Relaxed structures: Fm-3m Cs2PtCl6(100) on I-43d Bi4Ge3O12(100)

2 cells of Cs2PtCl6(100) on 1 of Bi4Ge3O12(100), with [010] along [001]; the film is strained by +3.1% and +3.1% in the plane and −2.7% along its normal. The learned potential PET-MAD placed the film on the substrate, for up to three pairs of terminations. DFT then relaxed up to 6 Å on each side of the interface, with the rest of the substrate held and the rest of the film rigid, and the same atoms of each slab alone.

The interface (28 Bi, 48 Cl, 16 Cs, 21 Ge, 84 O and 8 Pt atoms), relaxed in r2SCAN+rVV10:
205
Lattice="10.468 0 0 0 10.468 0 0 0 56" pbc="T T F"
O 9.669 2.538 7.543
Ge 9.348 2.388 9.133
O 3.256 8.94 9.69
O 8.295 1.269 9.929
O 1.528 1.192 10.129
Bi 6.042 0.765 10.184
Bi 9.123 9.409 10.169
O 10.043 3.359 10.435
O 5.936 2.961 10.511
O 7.115 9.294 10.603
Ge 2.521 10.261 10.564
O 9.264 7.376 10.82
O 4.109 5.184 10.899
Bi 1.587 3.169 11.106
O 1.283 5.752 11.162
Bi 3.125 7.117 11.175
O 3.936 0.549 11.382
O 1.407 9.272 11.528
Ge 5.176 4.006 11.645
Ge 10.341 6.527 11.866
O 9.271 10.016 12.211
O 6.51 0.928 12.3
O 6.502 4.785 12.567
Bi 8.541 3.481 12.666
O 9.123 5.561 12.706
Bi 7.015 6.954 12.677
O 4.261 3.139 12.926
O 0.398 3.256 13.018
O 4.772 7.237 13.019
Ge 7.817 0.037 13.078
O 0.577 7.413 13.235
Bi 4.319 0.967 13.47
O 2.165 1.359 13.545
Bi 0.817 9.573 13.557
O 2.978 9.214 13.8
O 8.497 1.341 14.048
O 7.204 9.113 13.957
Ge 1.306 2.617 14.406
Ge 3.906 7.881 14.418
O 8.594 3.926 14.805
O 7.108 6.542 14.805
O 2.214 3.925 15.145
O 3.02 6.543 15.145
Bi 4.357 4.357 15.28
Bi 0.877 6.111 15.28
O 0.403 1.874 15.711
O 4.491 2.214 15.711
Ge 7.851 5.234 15.711
O 0.743 8.254 15.711
O 4.831 8.594 15.711
Bi 8.728 1.74 16.142
Bi 6.974 8.728 16.142
O 6.542 0.403 16.277
O 9.16 10.065 16.277
O 6.543 4.491 16.617
O 9.159 5.976 16.617
Ge 5.234 1.308 17.019
Ge 0 9.159 17.019
O 3.925 4.491 17.422
O 1.309 5.976 17.422
O 3.926 0.403 17.762
O 1.308 10.065 17.762
Bi 1.74 1.74 17.897
Bi 3.494 8.728 17.897
O 10.065 1.874 18.328
O 5.976 2.214 18.328
Ge 2.617 5.234 18.328
O 9.725 8.254 18.328
O 5.637 8.594 18.328
Bi 6.111 4.357 18.759
Bi 9.591 6.111 18.759
O 8.254 3.925 18.894
O 7.448 6.543 18.894
O 1.874 3.926 19.234
O 3.36 6.542 19.234
Ge 9.159 2.617 19.636
Ge 6.543 7.851 19.636
O 1.874 1.308 20.039
O 3.36 9.16 20.039
O 8.254 1.309 20.379
O 7.448 9.159 20.379
Bi 6.111 0.877 20.514
Bi 9.591 9.591 20.514
Ge 2.617 0 20.945
O 5.976 3.02 20.945
O 10.065 3.36 20.945
O 5.637 7.108 20.945
O 9.725 7.448 20.945
Bi 1.74 3.494 21.376
Bi 3.494 6.974 21.376
O 3.926 4.831 21.511
O 1.308 5.637 21.511
O 1.337 9.626 21.78
O 3.906 0.764 21.866
Ge 5.291 3.994 22.237
Ge 0.021 6.575 22.281
O 6.68 4.956 22.614
O 9.167 9.901 22.612
O 6.399 0.469 22.681
Bi 6.934 7.059 23.034
O 9.222 5.7 23.083
Bi 8.811 3.575 23.167
O 4.851 7.609 23.309
Ge 7.826 0.004 23.591
O 4.712 3.238 23.748
O 0.582 7.548 23.677
O 0.448 3.44 23.754
O 2.212 1.401 23.931
Bi 0.846 9.813 23.897
Bi 4.31 0.805 23.982
O 2.981 9.277 24.228
O 8.431 1.427 24.407
O 7.506 9.034 24.573
Ge 3.987 7.92 24.81
Ge 1.332 2.529 24.98
O 6.379 6.25 24.975
O 8.505 4.086 25.23
O 3.161 6.423 25.246
Bi 4.308 4.591 25.655
O 0.293 1.447 25.925
O 2.426 3.539 25.872
Bi 0.301 6.834 25.895
O 6.297 0.631 26.002
Ge 7.543 5.376 25.973
O 4.822 8.645 26.133
O 0.425 8.924 26.123
O 8.71 6.646 26.443
Bi 7.909 1.908 26.465
Bi 6.865 9.133 26.603
O 6.502 4.501 27.04
Ge 0.139 0.008 27.115
O 8.839 0.04 27.096
O 1.147 0.182 28.405
Cl 1.095 6.525 28.766
Cl 6.123 1.349 28.904
Cs 3.513 9.324 28.952
Cs 8.851 4.156 29.202
Cl 8.622 1.335 31.121
Pt 6.284 1.332 31.24
Cl 1.087 4.234 31.204
Pt 1.077 6.579 31.188
Cl 3.407 6.564 31.153
Cl 1.059 8.902 31.226
Cl 6.302 9.463 31.179
Cl 3.951 1.335 31.343
Cl 6.265 3.671 31.299
Cl 9.205 6.645 31.264
Cl 1.11 6.571 33.489
Cl 6.377 1.298 33.565
Cs 3.691 3.96 33.649
Cs 8.932 9.232 33.621
Cs 8.938 3.933 33.698
Cs 3.711 9.177 33.673
Cl 1.084 1.338 33.797
Cl 6.323 6.572 33.796
Pt 1.087 1.337 36.132
Cl 3.432 1.339 36.131
Cl 9.212 1.339 36.134
Cl 1.089 3.68 36.133
Cl 6.32 4.227 36.131
Cl 3.978 6.573 36.134
Pt 6.322 6.571 36.132
Cl 8.666 6.573 36.131
Cl 6.323 8.914 36.133
Cl 1.086 9.461 36.131
Cl 1.088 1.336 38.469
Cl 6.322 6.57 38.469
Cs 3.701 3.953 38.603
Cs 8.935 3.951 38.599
Cs 3.701 9.185 38.599
Cs 8.935 9.187 38.603
Cl 6.321 1.337 38.734
Cl 1.087 6.571 38.734
Cl 3.978 1.339 41.073
Pt 6.322 1.337 41.071
Cl 8.666 1.339 41.07
Cl 6.323 3.68 41.072
Cl 1.086 4.227 41.07
Pt 1.087 6.571 41.071
Cl 3.432 6.573 41.07
Cl 9.212 6.573 41.073
Cl 1.089 8.914 41.072
Cl 6.32 9.461 41.07
Cl 6.32 1.337 43.412
Cl 1.086 6.571 43.412
Cs 3.7 3.954 43.514
Cs 8.934 9.188 43.514
Cs 8.937 3.954 43.601
Cs 3.703 9.188 43.601
Cl 1.089 1.337 43.723
Cl 6.323 6.571 43.723
Cl 3.432 1.339 46.05
Cl 1.091 3.683 46.044
Cl 8.666 6.573 46.05
Cl 6.325 8.916 46.044
Pt 1.089 1.341 46.059
Cl 9.214 1.346 46.052
Cl 6.325 4.233 46.054
Cl 3.98 6.58 46.052
Pt 6.323 6.575 46.059
Cl 1.091 9.467 46.054
Cs 3.702 3.955 48.233
Cs 8.936 9.189 48.233
Cl 1.089 1.345 48.412
Cl 6.323 6.579 48.412

The strained slab of Fm-3m Cs2PtCl6(100) alone (48 Cl, 16 Cs and 8 Pt atoms), relaxed in r2SCAN+rVV10:
72
Lattice="10.468 0 0 0 10.468 0 0 0 33.6" pbc="T T F"
Cl 6.322 1.334 7.014
Cl 1.088 6.568 7.014
Cs 8.938 3.954 7.193
Cs 3.704 9.188 7.193
Cl 3.985 1.338 9.375
Pt 6.324 1.334 9.358
Cl 8.663 1.33 9.37
Cl 6.322 3.674 9.374
Cl 1.093 4.229 9.373
Pt 1.09 6.568 9.358
Cl 3.429 6.564 9.37
Cl 9.219 6.572 9.375
Cl 1.087 8.907 9.374
Cl 6.327 9.463 9.373
Cl 6.327 1.335 11.693
Cl 1.093 6.569 11.693
Cs 3.707 3.954 11.813
Cs 8.941 9.188 11.813
Cs 8.941 3.951 11.884
Cs 3.707 9.185 11.884
Cl 1.091 1.334 11.992
Cl 6.325 6.568 11.992
Pt 1.093 1.333 14.33
Cl 3.437 1.336 14.329
Cl 9.217 1.336 14.332
Cl 1.094 3.676 14.331
Cl 6.325 4.224 14.329
Cl 3.983 6.57 14.332
Pt 6.327 6.567 14.33
Cl 8.671 6.57 14.329
Cl 6.328 8.91 14.331
Cl 1.091 9.458 14.329
Cl 1.093 1.332 16.667
Cl 6.327 6.566 16.667
Cs 3.706 3.949 16.801
Cs 8.94 3.948 16.797
Cs 3.706 9.182 16.797
Cs 8.94 9.183 16.801
Cl 6.326 1.334 16.931
Cl 1.092 6.568 16.931
Cl 3.983 1.336 19.271
Pt 6.327 1.333 19.268
Cl 8.671 1.336 19.267
Cl 6.328 3.676 19.27
Cl 1.091 4.224 19.268
Pt 1.093 6.567 19.268
Cl 3.437 6.57 19.267
Cl 9.217 6.57 19.271
Cl 1.094 8.91 19.27
Cl 6.325 9.458 19.268
Cl 6.325 1.334 21.609
Cl 1.091 6.568 21.609
Cs 3.705 3.951 21.711
Cs 8.939 9.185 21.711
Cs 8.942 3.951 21.799
Cs 3.708 9.185 21.799
Cl 1.094 1.333 21.921
Cl 6.328 6.567 21.921
Cl 3.437 1.336 24.247
Cl 9.219 1.343 24.249
Cl 1.096 3.679 24.241
Cl 3.985 6.577 24.249
Cl 8.671 6.57 24.247
Cl 6.33 8.913 24.241
Pt 1.094 1.337 24.257
Cl 6.33 4.23 24.251
Pt 6.328 6.571 24.257
Cl 1.096 9.464 24.251
Cs 3.707 3.952 26.43
Cs 8.941 9.186 26.43
Cl 1.094 1.342 26.609
Cl 6.328 6.575 26.609
